Relaxed structures: F-43m YNiSb(110) on P42/mnm TiO2(110)

2 cells of YNiSb(110) on 3 of TiO2(110), with [001] along [1-10]; the film is strained by +2.8% and −0.6% in the plane and −0.3% along its normal. The learned potential PET-MAD placed the film on the substrate, for up to three pairs of terminations. DFT then relaxed up to 6 Å on each side of the interface, with the rest of the substrate held and the rest of the film rigid, and the same atoms of each slab alone.

The interface (20 Ni, 72 O, 20 Sb, 36 Ti and 20 Y atoms), relaxed in r2SCAN+rVV10:
168
Lattice="0 6.4877 0 -8.8722 0 0 0 0 53.76" pbc="T T F"
O -8.862 6.484 6.545
O -5.905 6.484 6.545
O -2.947 6.484 6.545
Ti -7.375 0.003 7.607
Ti -4.418 0.003 7.607
Ti -1.461 0.003 7.607
O -7.389 2.026 7.673
O -4.431 2.026 7.673
O -1.474 2.026 7.673
O -7.388 4.46 7.679
O -4.43 4.46 7.679
O -1.473 4.46 7.679
Ti -8.869 3.245 8.001
Ti -5.911 3.245 8.001
Ti -2.954 3.245 8.001
O -5.915 0.003 9.084
O -2.957 0.003 9.084
O 0 0.003 9.084
O -5.915 3.242 9.797
O -2.957 3.242 9.797
O 0 3.242 9.797
Ti -8.861 6.487 10.935
Ti -5.903 6.487 10.935
Ti -2.946 6.487 10.935
O -7.394 1.298 11.044
O -4.436 1.298 11.044
O -1.479 1.298 11.044
O -7.394 5.187 11.044
O -4.437 5.187 11.044
O -1.48 5.187 11.044
Ti -7.394 3.243 11.156
Ti -4.437 3.243 11.156
Ti -1.479 3.243 11.156
O -5.915 3.244 12.332
O -2.957 3.244 12.332
O 0 3.244 12.332
O -5.915 0 13.036
O -2.957 0 13.036
O 0 0 13.036
Ti -7.394 0 14.306
Ti -4.436 0 14.306
Ti -1.479 0 14.306
O -7.394 1.974 14.306
O -4.436 1.974 14.306
O -1.479 1.974 14.306
Ti -5.915 3.244 14.306
Ti -2.957 3.244 14.306
Ti 0 3.244 14.306
O -7.394 4.514 14.306
O -4.436 4.514 14.306
O -1.479 4.514 14.306
O -5.915 0 15.575
O -2.957 0 15.575
O 0 0 15.575
O -5.915 3.244 16.28
O -2.957 3.244 16.28
O 0 3.244 16.28
Ti -5.915 0 17.549
Ti -2.957 0 17.549
Ti 0 0 17.549
O -7.394 1.27 17.549
O -4.436 1.27 17.549
O -1.479 1.27 17.549
Ti -7.394 3.244 17.549
Ti -4.436 3.244 17.549
Ti -1.479 3.244 17.549
O -7.394 5.218 17.549
O -4.436 5.218 17.549
O -1.479 5.218 17.549
O -5.915 3.244 18.819
O -2.957 3.244 18.819
O 0 3.244 18.819
O -5.915 0 19.523
O -2.957 0 19.523
O 0 0 19.523
Ti -1.479 0.012 20.698
O -7.41 1.965 20.831
O -4.42 1.966 20.831
O -1.479 1.969 20.838
Ti -8.869 3.259 20.751
Ti -2.963 3.266 20.751
O -7.398 4.527 20.787
O -4.433 4.528 20.787
O -1.479 4.526 20.774
Ti -7.369 6.481 20.767
Ti -4.461 6.487 20.767
Ti -5.916 3.236 20.858
O -2.944 6.446 22.104
O -0.014 6.446 22.104
O -5.915 6.484 22.12
O -5.916 3.307 22.774
O -2.957 3.354 22.786
O -0.003 3.354 22.786
Ti -8.869 0.037 23.903
Ti -2.964 0.038 23.903
Ti -1.48 3.237 23.933
Ti -5.916 0.029 24.016
O -7.427 1.312 24.111
O -4.406 1.312 24.111
O -1.48 1.321 24.058
Ti -7.429 3.262 24.117
Ti -4.404 3.262 24.117
O -7.417 5.316 24.246
O -4.415 5.316 24.246
O -1.48 5.282 24.381
O -5.916 3.391 25.235
O -8.865 3.282 25.398
O -2.969 3.283 25.397
Y -1.482 4.153 26.834
Sb -5.92 0.732 27.148
Ni -8.209 2.275 27.225
Ni -3.631 2.276 27.228
Sb -1.485 0.811 27.305
Y -5.921 3.901 27.28
Sb -8.218 3.951 29.346
Sb -3.624 3.951 29.346
Y -8.113 0.702 29.383
Y -3.729 0.702 29.384
Ni -5.921 5.585 29.398
Ni -1.485 5.573 29.384
Sb -5.921 0.712 31.622
Sb -1.485 0.698 31.608
Ni -8.143 2.337 31.61
Ni -3.699 2.337 31.61
Y -1.485 3.946 31.607
Y -5.921 3.95 31.569
Y -8.139 0.708 33.819
Y -3.703 0.708 33.819
Sb -8.139 3.952 33.819
Sb -3.703 3.952 33.819
Ni -5.921 5.574 33.819
Ni -1.485 5.574 33.819
Sb -5.921 0.708 36.044
Sb -1.485 0.708 36.044
Ni -8.139 2.33 36.044
Ni -3.703 2.33 36.044
Y -5.921 3.952 36.044
Y -1.485 3.952 36.044
Y -8.139 0.708 38.269
Y -3.703 0.708 38.269
Sb -8.139 3.952 38.269
Sb -3.703 3.952 38.269
Ni -5.921 5.574 38.269
Ni -1.485 5.574 38.269
Sb -5.921 0.708 40.493
Sb -1.485 0.708 40.493
Ni -8.139 2.33 40.493
Ni -3.703 2.33 40.493
Y -5.921 3.952 40.493
Y -1.485 3.952 40.493
Y -8.139 0.708 42.718
Y -3.703 0.708 42.718
Sb -8.139 3.952 42.718
Sb -3.703 3.952 42.718
Ni -5.921 5.574 42.718
Ni -1.485 5.574 42.718
Y -5.92 3.943 44.94
Y -1.484 3.943 44.94
Sb -5.923 0.724 44.96
Sb -1.487 0.724 44.96
Ni -8.139 2.304 44.951
Ni -3.703 2.304 44.951
Ni -5.925 5.53 46.969
Ni -1.488 5.53 46.969
Y -8.142 0.749 47.176
Y -3.706 0.749 47.176
Sb -8.138 4.032 47.238
Sb -3.702 4.032 47.238

The strained slab of F-43m YNiSb(110) alone (20 Ni, 20 Sb and 20 Y atoms), relaxed in r2SCAN+rVV10:
60
Lattice="0 6.4877 0 -8.8722 0 0 0 0 33.6" pbc="T T F"
Sb -5.925 0.813 6.733
Sb -1.489 0.813 6.733
Y -5.925 4.012 6.798
Y -1.489 4.012 6.798
Ni -8.143 2.357 7.029
Ni -3.707 2.357 7.029
Y -8.143 0.728 9.013
Y -3.707 0.728 9.013
Sb -8.143 4.008 8.996
Sb -3.707 4.008 8.996
Ni -5.925 5.533 9.009
Ni -1.489 5.533 9.009
Sb -5.925 0.736 11.239
Sb -1.488 0.736 11.239
Y -5.925 3.972 11.23
Y -1.489 3.973 11.23
Ni -8.143 2.368 11.252
Ni -3.706 2.368 11.252
Y -8.143 0.738 13.456
Y -3.706 0.738 13.456
Sb -8.143 3.982 13.456
Sb -3.706 3.982 13.456
Ni -5.925 5.604 13.456
Ni -1.488 5.604 13.456
Sb -5.925 0.738 15.68
Sb -1.488 0.738 15.68
Ni -8.143 2.36 15.68
Ni -3.706 2.36 15.68
Y -5.925 3.982 15.68
Y -1.488 3.982 15.68
Y -8.143 0.738 17.905
Y -3.706 0.738 17.905
Sb -8.143 3.982 17.905
Sb -3.706 3.982 17.905
Ni -5.925 5.604 17.905
Ni -1.488 5.604 17.905
Sb -5.925 0.738 20.13
Sb -1.488 0.738 20.13
Ni -8.143 2.36 20.13
Ni -3.706 2.36 20.13
Y -5.925 3.982 20.13
Y -1.488 3.982 20.13
Y -8.143 0.738 22.354
Y -3.706 0.738 22.354
Sb -8.143 3.982 22.354
Sb -3.706 3.982 22.354
Ni -5.925 5.604 22.354
Ni -1.488 5.604 22.354
Sb -5.927 0.754 24.596
Sb -1.491 0.754 24.596
Ni -8.143 2.334 24.587
Ni -3.706 2.334 24.587
Y -5.924 3.973 24.576
Y -1.488 3.973 24.576
Ni -5.928 5.56 26.605
Ni -1.492 5.56 26.605
Y -8.145 0.779 26.812
Y -3.709 0.779 26.812
Sb -8.142 4.062 26.874
Sb -3.706 4.062 26.874
